Relaxed structures from a DFT study of interstitial H in amorphous In-Ga-Zn oxide (In:Ga:Zn = 1:3:6)

They can include metastable forms and reference structures, such as a clean host or a free molecule. Learned potentials proposed many of the starting structures, and made any amorphous part.

A periodic cell (Ga21In7O84Zn42), relaxed in r2SCAN:
154
Lattice="12.3624 0 0 0 12.3624 0 0 0 12.3624" pbc="T T T"
Zn 10.527 8.341 0.069
O 4.207 10.83 0.108
Zn 11.281 3.103 0.255
Ga 6.613 3.847 0.423
In 2.921 8.126 0.508
Ga 5.607 9.717 0.69
Zn 10.669 12.206 0.732
O 8.701 8.423 0.773
Ga 1.168 0.88 0.948
O 7.523 2.311 0.872
O 7.381 5.468 0.937
Zn 6.321 0.716 1.139
O 2.454 3.58 1.085
Zn 8.475 10.38 1.121
Zn 3.482 5.23 1.181
O 6.704 11.117 1.2
O 0.074 11.762 1.181
Zn 9.961 5.541 1.39
O 12.054 5.503 1.491
O 2.859 0.714 1.569
O 10.002 3.63 1.553
O 5.152 4.194 1.603
O 0.129 2.192 1.747
O 4.567 8.598 1.734
O 11.641 8.694 1.711
O 2.09 9.866 1.694
Ga 3.314 11.3 1.658
Ga 0.414 7.157 1.877
O 9.333 0.432 1.987
O 2.369 6.607 2.043
Ga 8.938 2.282 2.056
Zn 3.906 2.463 2.111
Ga 0.319 10.174 2.052
Zn 0.905 4.159 2.156
Ga 6.198 5.52 2.561
Zn 8.506 7.927 2.643
O 5.536 1.404 2.874
O 6.768 7.207 3.077
O 9.595 6.363 3.201
O 8.808 9.855 3.18
O 4.265 11.136 3.207
Ga 0.02 2.06 3.639
O 7.242 4.363 3.571
Zn 4.196 9.229 3.557
O 0.394 7.229 3.791
O 8.514 2.076 3.876
O 12.272 10.375 3.87
In 9.085 0.031 3.994
O 3.54 3.027 4.037
O 0.344 3.828 4.014
O 4.867 5.788 4.038
Zn 2.398 6.676 3.951
Ga 5.197 0.039 4.143
Zn 6.616 2.6 4.071
O 1.274 0.803 4.177
Zn 10.435 9.554 4.277
Ga 8.438 5.45 4.418
O 10.96 1.34 4.528
Zn 7.423 9.997 4.543
Zn 11.122 6.473 4.587
O 6.989 11.953 4.627
O 2.757 8.48 4.7
Ga 5.932 7.222 4.842
Zn 0.812 8.917 4.769
O 5.736 9.143 4.761
Ga 2.735 1.609 4.997
Zn 12.052 12.022 5.028
Ga 3.995 4.493 5.053
Zn 9.714 2.717 5.34
O 10.09 11.202 5.314
O 9.767 4.658 5.401
O 2.53 5.529 5.45
O 4.134 0.577 5.561
O 7.511 6.528 5.603
O 10.411 8.115 5.553
O 6.633 2.249 5.979
In 0.884 4.411 5.989
O 1.844 2.575 6.309
O 11.927 5.955 6.437
O 4.889 7.472 6.43
Zn 7.15 0.452 6.47
Ga 2.997 8.31 6.54
O 7.81 9.474 6.488
Zn 8.648 7.738 6.576
O 0.839 9.062 6.743
O 4.524 4.228 6.87
In 5.694 9.53 6.999
O 12.289 12.131 6.967
Zn 9.379 10.547 7.069
O 9.733 2.449 7.244
Zn 10.199 5.225 7.202
O 3.586 9.929 7.172
Ga 6.027 3.225 7.373
Zn 0.967 1.308 7.503
In 11.514 7.867 7.489
O 5.942 11.614 7.502
Zn 4.372 6.08 7.642
O 8.655 12.286 7.583
Ga 0.331 10.551 7.828
Zn 4.414 0.399 7.936
Zn 10.476 0.745 7.897
O 9.667 6.964 8.038
O 2.775 7.198 7.983
O 7.399 4.251 8.112
O 1.173 4.337 8.196
O 10.949 9.874 8.173
O 2.672 1.227 8.421
Zn 2.81 3.165 8.363
Ga 8.889 3.244 8.649
Zn 1.347 6.171 8.589
O 5.445 2.088 8.71
O 12.025 1.874 8.835
Zn 7.33 11.482 8.878
O 10.204 4.523 9.091
O 5.479 8.961 9.083
In 3.417 9.863 9.244
Zn 12.012 3.737 9.337
O 1.37 10.714 9.328
O 5.082 5.983 9.431
O 12.335 7.173 9.386
Zn 6.968 5.434 9.543
O 8.48 9.992 9.473
O 4.008 11.768 9.748
O 10.493 12.151 9.706
Zn 2.232 0.155 9.997
Zn 9.809 6.378 9.974
Zn 7.213 8.714 10.014
Ga 10.213 10.327 10.046
O 8.191 2.367 10.1
O 3.114 3.74 10.227
Ga 6.28 2.035 10.376
O 7.895 6.851 10.354
O 6.895 0.108 10.487
Zn 11.915 0.936 10.501
Zn 4.72 7.651 10.517
Zn 0.736 8.546 10.617
Ga 4.417 4.847 10.745
O 2.881 8.564 10.774
In 8.902 0.586 10.981
O 6.106 3.992 10.992
O 11.358 9.329 11.023
O 0.09 3.973 11.289
Zn 5.042 12.113 11.297
O 1.308 1.158 11.441
Zn 1.898 3.159 11.579
O 6.133 8.508 11.744
Zn 12.265 5.849 11.783
O 10.63 1.442 11.892
O 10.368 6.388 11.881
O 5.296 1.567 11.952
O 4.04 6.193 11.954
O 9.452 11.151 11.989
Zn 7.51 7.11 12.285
O 0.95 7.432 12.324

A periodic cell (Ga21HIn7O84Zn42, charge -1), relaxed in r2SCAN:
155
Lattice="12.3624 0 0 0 12.3624 0 0 0 12.3624" pbc="T T T"
Zn 10.599 8.317 0.039
O 4.38 10.557 0.179
Zn 11.302 3.075 0.266
Ga 6.727 4.046 0.386
In 2.793 8.074 0.457
H 6.501 12.004 0.571
Zn 10.686 12.201 0.733
O 7.448 2.432 0.836
O 8.813 8.369 0.762
Ga 5.564 9.224 0.831
Ga 1.217 0.883 0.93
Zn 6.056 1.08 1.029
O 7.629 5.536 0.957
Zn 8.435 10.326 0.993
O 2.494 3.607 1.145
Zn 3.53 5.285 1.194
O 0.106 11.777 1.159
Zn 9.833 5.494 1.357
O 2.925 0.638 1.512
O 9.979 3.57 1.531
O 5.247 4.396 1.534
O 11.957 5.492 1.471
Ga 3.398 11.219 1.593
O 0.193 2.216 1.723
O 11.651 8.724 1.713
O 2.097 9.854 1.663
O 4.37 8.233 1.829
O 6.758 10.099 1.827
O 9.326 0.439 1.94
Ga 0.326 7.14 1.87
Ga 8.879 2.25 2.033
O 2.215 6.452 2.059
Ga 0.336 10.196 2.056
Zn 3.748 2.458 2.19
Zn 0.925 4.273 2.186
Ga 6.237 5.591 2.601
Zn 8.588 7.986 2.643
O 5.42 1.506 2.856
O 6.829 7.25 3.113
O 9.598 6.363 3.216
O 8.961 9.947 3.196
O 4.264 11.079 3.199
O 7.273 4.361 3.532
Ga 0.013 2.078 3.593
Zn 4.12 9.164 3.58
Zn 7.035 10.059 3.743
O 8.474 1.996 3.85
O 0.349 7.231 3.783
O 12.297 10.409 3.873
In 9.076 12.274 3.924
Zn 6.616 2.614 4.042
O 0.357 3.832 4.019
Zn 2.324 6.666 3.965
Ga 5.143 0.062 4.09
O 1.278 0.83 4.144
O 3.473 3.058 4.072
O 4.91 5.795 4.076
Ga 8.45 5.445 4.421
Zn 10.449 9.573 4.367
O 10.964 1.331 4.466
O 6.931 11.944 4.521
Zn 11.104 6.447 4.581
O 2.719 8.452 4.747
Zn 0.784 8.914 4.731
O 5.72 9.147 4.757
Ga 5.954 7.247 4.888
Ga 2.704 1.609 5.027
Ga 3.995 4.519 5.054
Zn 12.077 12.065 5.052
Zn 9.692 2.641 5.304
O 9.75 4.582 5.374
O 10.147 11.261 5.364
O 4.113 0.576 5.517
O 2.511 5.509 5.457
O 7.496 6.468 5.628
O 10.386 8.086 5.562
O 6.633 2.223 5.932
In 0.886 4.356 6.008
Zn 7.158 0.4 6.391
O 1.834 2.51 6.389
O 11.922 5.903 6.402
O 4.888 7.502 6.449
Zn 8.59 7.716 6.607
Ga 2.889 8.38 6.619
O 0.826 8.981 6.7
O 7.756 9.389 6.776
O 4.511 4.2 6.875
In 5.67 9.538 6.997
Zn 9.3 10.522 6.992
O 0.065 12.076 6.992
O 9.779 2.411 7.221
Zn 10.203 5.154 7.157
Ga 6.069 3.226 7.318
O 3.557 9.966 7.252
In 11.478 7.812 7.454
O 5.952 11.627 7.483
Zn 4.349 6.097 7.608
O 8.664 12.291 7.562
Zn 1.143 1.163 7.701
Ga 0.31 10.453 7.814
Zn 10.527 0.712 7.89
Zn 4.492 0.381 8.023
O 9.665 6.875 7.987
O 2.745 7.152 7.969
O 7.45 4.235 8.057
O 10.892 9.828 8.11
Zn 2.885 3.231 8.234
O 1.216 4.34 8.213
O 2.857 1.299 8.551
Ga 8.932 3.221 8.619
Zn 1.305 6.18 8.607
O 5.532 2.108 8.667
O 12.081 1.82 8.84
Zn 7.359 11.459 8.841
O 10.262 4.475 9.054
O 5.421 8.994 9.12
Zn 12.051 3.679 9.328
O 1.263 10.286 9.337
O 5.062 5.913 9.388
O 12.254 7.131 9.38
In 3.39 10.039 9.368
Zn 6.967 5.427 9.469
O 8.428 10.017 9.614
O 10.582 12.105 9.686
Zn 9.87 6.352 9.906
Zn 7.162 8.659 9.94
O 4.184 11.836 9.935
Ga 10.209 10.287 9.969
O 8.257 2.414 10.119
O 3.172 3.552 10.248
O 7.933 6.836 10.233
Ga 6.34 2.04 10.325
O 6.999 0.178 10.429
Zn 4.648 7.609 10.443
Zn 12.119 0.843 10.492
Zn 3.285 1.165 10.518
Zn 0.727 8.638 10.464
Ga 4.418 4.773 10.715
O 2.906 8.555 10.773
In 9.011 0.599 10.925
O 6.159 4.025 10.979
O 11.325 9.322 10.986
O 0.077 4.003 11.28
O 1.459 1.27 11.473
Zn 5.416 11.853 11.458
O 5.001 1.588 11.622
Zn 1.856 3.308 11.655
Zn 12.207 5.871 11.745
O 6.113 8.25 11.736
O 10.766 1.401 11.835
O 3.864 6.108 11.845
O 10.319 6.364 11.822
O 9.429 11.187 12.012
Zn 7.706 7.097 12.168
O 0.853 7.453 12.288

A periodic cell (Ga21HIn7O84Zn42, charge -1), relaxed in HSE06:
155
Lattice="12.3624 0 0 0 12.3624 0 0 0 12.3624" pbc="T T T"
Zn 10.608 8.321 0.033
O 4.389 10.57 0.178
Zn 11.296 3.058 0.263
Ga 6.729 4.057 0.396
In 2.782 8.085 0.451
H 6.521 12.005 0.569
Zn 10.673 12.216 0.744
O 8.823 8.362 0.762
Ga 5.555 9.226 0.822
Ga 1.211 0.876 0.935
O 7.445 2.451 0.864
Zn 6.067 1.086 1.029
O 7.645 5.535 0.954
Zn 8.433 10.309 1.003
O 2.492 3.615 1.156
Zn 3.525 5.294 1.193
O 0.095 11.782 1.165
Zn 9.827 5.491 1.359
O 2.914 0.631 1.515
O 9.981 3.568 1.528
O 5.254 4.428 1.532
O 11.96 5.503 1.478
O 2.094 9.868 1.64
Ga 3.402 11.218 1.585
O 0.195 2.214 1.729
O 11.671 8.728 1.701
O 4.352 8.25 1.812
O 6.749 10.088 1.821
Ga 0.335 7.146 1.868
O 9.335 0.461 1.967
Ga 8.877 2.264 2.049
O 2.212 6.469 2.057
Ga 0.34 10.202 2.05
Zn 3.725 2.446 2.206
Zn 0.915 4.271 2.19
Ga 6.238 5.587 2.618
Zn 8.576 7.976 2.638
O 5.416 1.507 2.853
O 6.818 7.246 3.112
O 9.596 6.361 3.225
O 8.948 9.934 3.195
O 4.268 11.079 3.187
O 7.277 4.362 3.538
Ga 0.016 2.079 3.598
Zn 4.13 9.169 3.579
Zn 7.022 10.07 3.733
O 0.35 7.246 3.778
O 8.479 2 3.864
O 12.305 10.406 3.866
In 9.064 12.287 3.925
Zn 6.619 2.609 4.049
O 0.364 3.827 4.024
Zn 2.313 6.675 3.966
Ga 5.136 0.065 4.077
O 1.28 0.841 4.146
O 3.482 3.056 4.087
O 4.923 5.788 4.096
Zn 10.454 9.586 4.345
Ga 8.456 5.44 4.424
O 10.972 1.343 4.474
O 6.929 11.954 4.507
Zn 11.108 6.465 4.58
Zn 0.802 8.923 4.733
O 2.731 8.451 4.75
O 5.725 9.142 4.761
Ga 5.962 7.247 4.892
Ga 2.702 1.614 5.034
Zn 12.079 12.07 5.047
Ga 3.995 4.52 5.063
Zn 9.701 2.642 5.321
O 10.141 11.271 5.336
O 9.743 4.581 5.385
O 2.505 5.498 5.439
O 4.102 0.566 5.495
O 7.507 6.474 5.619
O 10.395 8.104 5.559
O 6.613 2.221 5.939
In 0.891 4.358 6.003
Zn 7.133 0.394 6.39
O 1.826 2.515 6.387
O 11.927 5.899 6.395
O 4.903 7.507 6.452
Zn 8.598 7.718 6.6
Ga 2.907 8.372 6.616
O 0.831 8.974 6.698
O 7.751 9.381 6.802
O 4.517 4.207 6.876
In 5.672 9.531 7.004
Zn 9.299 10.521 6.961
O 0.088 12.06 6.982
O 9.764 2.406 7.241
Zn 10.21 5.162 7.161
Ga 6.064 3.225 7.323
O 3.564 9.948 7.263
In 11.48 7.817 7.439
O 5.945 11.614 7.482
O 8.66 12.28 7.539
Zn 4.37 6.103 7.615
Zn 1.136 1.166 7.696
Ga 0.325 10.443 7.803
Zn 10.512 0.712 7.902
O 2.75 7.135 7.945
O 9.68 6.884 7.98
Zn 4.496 0.375 8.05
O 7.441 4.223 8.073
O 10.9 9.833 8.091
O 1.201 4.338 8.207
Zn 2.865 3.229 8.254
O 2.851 1.302 8.554
Ga 8.924 3.22 8.634
Zn 1.305 6.18 8.585
O 5.536 2.107 8.671
O 12.079 1.81 8.845
Zn 7.371 11.449 8.824
O 10.253 4.471 9.052
O 5.423 8.99 9.119
Zn 12.044 3.672 9.331
O 12.265 7.151 9.343
O 1.273 10.275 9.325
O 5.061 5.908 9.399
In 3.392 10.027 9.368
Zn 6.957 5.414 9.49
O 8.432 10.016 9.624
O 10.562 12.101 9.687
Zn 9.868 6.352 9.9
Zn 7.166 8.655 9.937
Ga 10.216 10.276 9.926
O 4.169 11.822 9.929
O 8.259 2.4 10.129
O 7.935 6.829 10.229
Ga 6.346 2.031 10.324
O 3.169 3.56 10.259
O 7.006 0.174 10.411
Zn 12.11 0.841 10.496
Zn 3.278 1.152 10.518
Zn 4.654 7.608 10.456
Zn 0.714 8.641 10.454
Ga 4.417 4.772 10.723
O 2.922 8.563 10.781
In 9.004 0.577 10.928
O 6.154 4.024 10.995
O 11.312 9.332 10.972
O 0.076 3.999 11.284
Zn 5.42 11.855 11.443
O 1.456 1.267 11.484
O 5.011 1.577 11.612
Zn 1.854 3.302 11.666
O 6.119 8.249 11.74
O 10.754 1.394 11.828
Zn 12.204 5.863 11.769
O 3.854 6.104 11.842
O 10.327 6.369 11.816
O 9.412 11.206 12.04
Zn 7.713 7.098 12.165
O 0.858 7.454 12.28

A periodic cell (Ga21In7O84Zn42), relaxed in r2SCAN:
154
Lattice="12.3624 0 0 0 12.3624 0 0 0 12.3624" pbc="T T T"
Zn 10.564 8.307 0.074
Zn 11.272 3.083 0.255
O 4.463 10.768 0.253
Ga 6.728 4.009 0.406
In 2.82 8.099 0.504
O 7.386 2.341 0.844
O 8.777 8.365 0.814
Ga 5.622 9.381 0.847
Zn 10.697 12.213 0.771
Ga 1.204 0.902 0.956
O 7.583 5.519 0.964
Zn 5.763 1.274 1.053
Zn 8.524 10.328 1.068
O 2.451 3.633 1.186
Zn 3.517 5.28 1.206
O 0.111 11.792 1.204
Zn 9.836 5.484 1.359
O 9.905 3.551 1.483
O 11.957 5.494 1.474
O 2.913 0.704 1.566
O 5.226 4.327 1.556
O 11.669 8.719 1.716
O 2.11 9.905 1.653
O 6.747 10.483 1.743
Ga 3.384 11.283 1.663
O 0.158 2.217 1.753
O 4.425 8.39 1.826
Ga 0.345 7.134 1.866
O 9.295 0.401 1.959
Ga 8.845 2.212 2.032
O 2.27 6.54 2.056
Ga 0.34 10.197 2.074
Zn 0.847 4.231 2.199
Zn 3.664 2.507 2.294
Ga 6.219 5.565 2.602
Zn 8.592 7.935 2.692
O 5.393 1.468 2.914
O 6.792 7.25 3.077
O 9.59 6.316 3.227
O 8.919 9.903 3.193
O 4.219 11.115 3.281
O 7.254 4.34 3.538
Ga 0.011 2.05 3.631
Zn 4.101 9.189 3.614
Zn 6.989 10.116 3.667
O 0.347 7.192 3.784
O 8.471 1.993 3.86
O 12.274 10.386 3.889
O 0.333 3.812 4.045
Zn 2.328 6.653 3.972
In 9.063 12.279 3.959
Zn 6.617 2.6 4.089
O 4.896 5.785 4.078
Ga 5.13 0.057 4.193
O 1.284 0.81 4.174
O 3.486 3.045 4.16
Ga 8.443 5.403 4.437
Zn 10.414 9.556 4.382
O 10.955 1.292 4.482
Zn 11.097 6.429 4.591
O 6.922 11.948 4.578
O 2.7 8.449 4.739
Zn 0.747 8.876 4.743
O 5.745 9.161 4.733
Ga 5.954 7.255 4.861
Ga 2.68 1.601 5.092
Ga 3.999 4.535 5.11
Zn 12.065 12.028 5.074
Zn 9.706 2.622 5.32
O 9.734 4.556 5.404
O 10.114 11.233 5.382
O 2.504 5.52 5.484
O 4.094 0.578 5.625
O 7.49 6.467 5.605
O 10.378 8.063 5.572
O 6.608 2.201 5.971
In 0.872 4.368 6.027
Zn 7.182 0.394 6.449
O 1.773 2.518 6.405
O 11.897 5.891 6.42
O 4.885 7.503 6.423
Zn 8.587 7.689 6.612
Ga 2.887 8.374 6.603
O 0.817 8.953 6.708
O 7.757 9.354 6.837
O 4.505 4.203 6.931
In 5.682 9.53 6.993
Zn 9.288 10.5 7.027
O 0.046 12.055 7.017
O 9.779 2.374 7.231
Zn 10.183 5.137 7.185
O 3.567 9.966 7.212
Ga 6.048 3.194 7.369
In 11.467 7.784 7.483
O 5.961 11.61 7.517
Zn 4.389 6.137 7.647
O 8.666 12.27 7.626
Zn 1.104 1.17 7.71
Ga 0.297 10.422 7.826
Zn 4.437 0.361 7.917
Zn 10.536 0.685 7.911
O 9.647 6.856 8.017
O 2.78 7.199 8.01
O 7.444 4.194 8.092
O 10.883 9.798 8.127
O 1.228 4.364 8.246
Zn 2.873 3.252 8.256
O 2.837 1.325 8.515
Ga 8.936 3.18 8.632
Zn 1.346 6.205 8.629
O 5.534 2.047 8.709
O 12.069 1.828 8.871
Zn 7.347 11.435 8.883
O 10.241 4.452 9.08
O 5.419 8.967 9.122
Zn 12.051 3.693 9.34
In 3.369 9.961 9.318
O 1.254 10.214 9.343
O 5.081 5.895 9.423
O 12.259 7.095 9.41
Zn 6.984 5.415 9.474
O 8.434 10.017 9.652
O 10.618 12.073 9.702
O 4.08 11.815 9.838
Zn 9.844 6.336 9.937
Zn 7.17 8.653 9.937
Ga 10.222 10.259 9.988
O 8.263 2.326 10.112
O 3.2 3.495 10.302
O 7.905 6.825 10.28
Ga 6.361 1.994 10.353
Zn 12.119 0.839 10.511
Zn 3.194 1.116 10.46
Zn 4.686 7.604 10.509
Zn 0.718 8.613 10.507
O 6.992 0.107 10.553
Ga 4.435 4.744 10.737
O 2.972 8.579 10.84
In 9.044 0.547 10.935
O 6.154 3.935 11.004
O 11.308 9.271 11.006
O 0.07 4.009 11.296
Zn 5.336 11.783 11.281
O 1.455 1.271 11.496
O 5.017 1.45 11.671
Zn 1.843 3.317 11.679
Zn 12.203 5.891 11.728
O 6.134 8.355 11.774
O 10.771 1.39 11.856
O 3.94 6.093 11.877
O 10.304 6.356 11.851
O 9.48 11.165 12.033
Zn 7.654 7.113 12.211
O 0.885 7.445 12.289

A periodic cell (Ga21HIn7O84Zn42, charge +1), relaxed in r2SCAN:
155
Lattice="12.3624 0 0 0 12.3624 0 0 0 12.3624" pbc="T T T"
Zn 10.501 8.29 0.118
Zn 11.248 3.104 0.183
O 4.263 10.828 0.203
Ga 6.557 3.86 0.472
In 2.834 8.197 0.564
O 8.696 8.363 0.842
Ga 5.598 9.623 0.757
Zn 10.633 12.247 0.78
O 7.365 2.234 0.854
Ga 1.157 0.934 0.951
O 7.331 5.455 0.995
O 2.41 3.593 1.104
Zn 8.532 10.309 1.109
Zn 3.433 5.237 1.164
O 0.04 11.82 1.241
O 6.746 10.995 1.258
O 9.889 3.609 1.424
Zn 9.935 5.527 1.399
Zn 6.593 0.517 1.465
O 12.009 5.512 1.478
O 5.1 4.163 1.649
O 2.834 0.751 1.654
O 0.063 2.221 1.748
O 11.638 8.719 1.722
O 2.067 9.926 1.718
Ga 3.302 11.347 1.694
O 4.533 8.523 1.773
Ga 0.377 7.16 1.86
O 9.157 0.417 1.954
Ga 8.848 2.295 2.023
O 2.325 6.628 2.027
Zn 3.879 2.474 2.135
Zn 0.842 4.159 2.144
Ga 0.286 10.219 2.074
Ga 6.135 5.529 2.59
Zn 8.482 7.918 2.711
O 5.541 1.372 2.91
O 6.732 7.209 3.112
O 9.549 6.324 3.225
O 8.811 9.865 3.213
O 4.304 11.108 3.196
Ga 12.319 2.046 3.614
O 7.16 4.365 3.613
Zn 4.179 9.216 3.571
O 0.367 7.201 3.774
O 8.475 2.088 3.854
O 12.233 10.396 3.894
In 9.08 0.04 4.006
O 0.289 3.809 4.01
Zn 2.382 6.684 3.953
Zn 6.581 2.604 4.122
O 3.544 3.01 4.082
O 4.798 5.813 4.055
Ga 5.193 0.006 4.159
O 1.208 0.796 4.172
Zn 10.413 9.589 4.335
O 10.911 1.307 4.507
Ga 8.375 5.439 4.45
Zn 11.076 6.482 4.559
Zn 7.412 10.002 4.554
O 2.723 8.507 4.69
Zn 0.752 8.89 4.708
O 6.976 11.962 4.678
O 5.721 9.166 4.782
Ga 5.889 7.241 4.856
Ga 2.645 1.622 4.97
Ga 3.947 4.512 5.071
Zn 12.054 12.029 5.103
Zn 9.703 2.696 5.332
O 9.676 4.614 5.427
O 10.074 11.245 5.377
O 4 0.485 5.493
O 2.47 5.527 5.467
O 10.373 8.108 5.55
O 7.448 6.526 5.636
O 6.522 2.205 6.008
In 0.802 4.407 5.965
O 1.763 2.55 6.32
O 11.848 5.939 6.388
O 4.812 7.524 6.419
Zn 7.134 0.451 6.542
Ga 2.874 8.452 6.543
O 7.795 9.481 6.495
Zn 8.616 7.739 6.574
O 0.84 8.983 6.68
O 4.457 4.233 6.914
In 5.702 9.487 7.025
O 0.072 12.048 7.038
Zn 9.331 10.565 7.106
O 9.757 2.373 7.224
Zn 10.134 5.222 7.191
O 3.568 10.078 7.196
Ga 6.002 3.227 7.405
Zn 4.085 12.306 7.412
In 11.471 7.808 7.475
O 5.879 11.588 7.542
Zn 1.076 1.227 7.685
Zn 4.357 6.19 7.679
O 8.61 12.291 7.689
Zn 10.515 0.724 7.948
Ga 0.323 10.422 7.856
Zn 2.855 3.283 7.998
O 9.61 6.948 8.036
O 7.433 4.219 8.089
O 2.791 7.389 8.07
O 10.905 9.815 8.13
O 1.21 4.408 8.157
O 2.917 1.251 8.277
Ga 8.935 3.216 8.614
Zn 1.399 6.238 8.579
O 5.492 2.167 8.803
O 12.063 1.865 8.861
Zn 7.249 11.489 8.937
O 10.225 4.504 9.057
O 5.468 8.93 9.084
Zn 12.053 3.75 9.304
In 3.376 9.656 9.273
O 5.098 5.896 9.41
O 12.264 7.057 9.372
O 1.279 10.087 9.365
Zn 7.01 5.421 9.505
O 8.421 10.013 9.487
O 10.618 12.079 9.702
Zn 3.75 1.591 9.975
Zn 9.834 6.378 9.968
Zn 7.199 8.683 10.028
Ga 10.178 10.275 10.01
O 3.776 11.66 9.969
O 8.298 2.317 10.082
O 3.136 3.559 10.136
Ga 6.432 2.055 10.388
O 7.893 6.834 10.357
H 2.92 11.764 10.42
Zn 12.089 0.876 10.526
Zn 0.617 8.563 10.526
O 6.925 0.114 10.598
Ga 4.452 4.691 10.683
Zn 4.792 7.504 10.664
In 9.009 0.528 10.922
O 3.098 8.463 10.907
O 6.189 3.958 11.015
O 11.187 9.166 10.966
O 0.071 4.025 11.258
Zn 5.173 12.029 11.423
O 1.359 1.249 11.509
O 4.949 1.596 11.518
Zn 1.839 3.195 11.592
Zn 12.229 5.892 11.74
O 6.179 8.47 11.791
O 10.684 1.403 11.864
O 4.082 5.994 11.905
O 10.311 6.349 11.894
O 9.481 11.134 12.006
Zn 7.558 7.054 12.294
O 0.895 7.485 12.277

A periodic cell (Ga21HIn7O84Zn42, charge +1), relaxed in HSE06:
155
Lattice="12.3624 0 0 0 12.3624 0 0 0 12.3624" pbc="T T T"
Zn 10.508 8.298 0.115
Zn 11.24 3.09 0.18
O 4.264 10.845 0.196
Ga 6.543 3.863 0.478
In 2.813 8.235 0.567
Ga 5.585 9.63 0.74
O 8.704 8.351 0.842
Zn 10.61 12.265 0.804
O 7.359 2.251 0.878
Ga 1.144 0.932 0.97
O 7.31 5.456 0.992
O 2.403 3.604 1.112
Zn 8.513 10.289 1.118
Zn 3.423 5.248 1.155
O 6.734 10.992 1.251
O 0.017 11.835 1.273
O 9.889 3.613 1.423
Zn 9.954 5.528 1.405
Zn 6.624 0.514 1.496
O 12.023 5.523 1.484
O 2.824 0.754 1.659
O 5.092 4.171 1.655
O 11.661 8.725 1.71
O 2.061 9.956 1.7
Ga 3.312 11.361 1.686
O 0.059 2.224 1.765
O 4.512 8.55 1.759
Ga 0.387 7.169 1.858
O 9.135 0.443 1.986
Ga 8.838 2.322 2.04
O 2.325 6.655 2.017
Zn 3.871 2.484 2.148
Ga 0.286 10.23 2.078
Zn 0.831 4.153 2.155
Ga 6.136 5.523 2.596
Zn 8.466 7.903 2.707
O 5.547 1.373 2.921
O 6.712 7.205 3.106
O 9.548 6.321 3.227
O 8.796 9.834 3.216
O 4.304 11.12 3.191
Ga 12.321 2.048 3.627
O 7.166 4.368 3.613
Zn 4.189 9.231 3.571
O 0.369 7.209 3.769
O 8.488 2.112 3.874
Zn 2.378 6.695 3.949
O 12.239 10.388 3.896
In 9.082 0.079 4.024
O 0.289 3.805 4.024
Zn 6.587 2.606 4.133
O 3.55 3.005 4.1
O 4.808 5.803 4.07
Ga 5.189 0.011 4.157
O 1.21 0.806 4.179
Zn 10.408 9.596 4.316
Ga 8.38 5.437 4.448
O 10.917 1.317 4.522
Zn 11.082 6.487 4.561
Zn 7.407 10.016 4.559
O 2.733 8.507 4.695
Zn 0.765 8.89 4.714
O 6.98 11.975 4.667
O 5.722 9.161 4.787
Ga 5.893 7.238 4.855
Ga 2.645 1.623 4.981
Ga 3.947 4.513 5.076
Zn 12.063 12.026 5.102
O 10.068 11.253 5.348
Zn 9.719 2.713 5.353
O 9.678 4.629 5.433
O 2.466 5.518 5.447
O 3.993 0.475 5.487
O 10.386 8.118 5.545
O 7.456 6.531 5.621
O 6.513 2.209 6.017
In 0.81 4.41 5.963
O 1.756 2.553 6.32
O 11.86 5.937 6.389
O 4.823 7.525 6.42
Zn 7.111 0.446 6.542
Ga 2.89 8.442 6.542
O 7.793 9.477 6.497
Zn 8.624 7.74 6.559
O 0.846 8.968 6.682
O 4.458 4.235 6.915
In 5.706 9.478 7.024
O 0.111 12.023 7.027
Zn 9.333 10.57 7.074
O 9.75 2.384 7.243
Zn 10.145 5.231 7.198
O 3.571 10.061 7.207
Ga 6.003 3.234 7.409
Zn 4.064 12.263 7.4
In 11.468 7.813 7.458
O 5.876 11.571 7.531
Zn 1.072 1.22 7.684
Zn 4.373 6.196 7.685
O 8.611 12.287 7.667
Ga 0.344 10.406 7.848
Zn 10.493 0.737 7.972
Zn 2.849 3.277 7.99
O 9.619 6.958 8.025
O 7.434 4.215 8.101
O 2.795 7.373 8.057
O 10.913 9.822 8.112
O 1.204 4.405 8.15
O 2.92 1.243 8.265
Ga 8.931 3.221 8.632
Zn 1.387 6.239 8.56
O 5.505 2.179 8.807
O 12.062 1.85 8.867
Zn 7.259 11.484 8.919
O 10.223 4.504 9.06
O 5.471 8.92 9.069
Zn 12.053 3.74 9.307
O 12.26 7.076 9.338
In 3.385 9.627 9.277
O 5.1 5.882 9.415
O 1.293 10.069 9.358
Zn 7.004 5.411 9.524
O 8.417 10.01 9.492
O 10.594 12.074 9.708
Zn 3.776 1.6 9.945
O 3.779 11.635 9.935
Zn 9.84 6.381 9.964
Zn 7.194 8.674 10.022
Ga 10.179 10.264 9.96
O 8.307 2.299 10.088
O 3.133 3.546 10.136
Ga 6.445 2.046 10.386
O 7.901 6.828 10.354
H 2.921 11.756 10.365
Zn 12.073 0.874 10.538
Zn 0.587 8.565 10.514
O 6.935 0.108 10.581
Ga 4.456 4.667 10.674
Zn 4.795 7.478 10.697
In 9.002 0.504 10.935
O 3.133 8.471 10.927
O 6.189 3.946 11.022
O 11.168 9.182 10.956
O 0.071 4.021 11.261
Zn 5.167 12.023 11.386
O 1.334 1.246 11.533
O 4.96 1.584 11.496
Zn 1.837 3.182 11.6
Zn 12.233 5.884 11.763
O 6.182 8.47 11.792
O 10.666 1.396 11.865
O 4.082 5.961 11.891
O 10.324 6.355 11.895
O 9.466 11.149 12.047
Zn 7.567 7.052 12.291
O 0.9 7.493 12.265
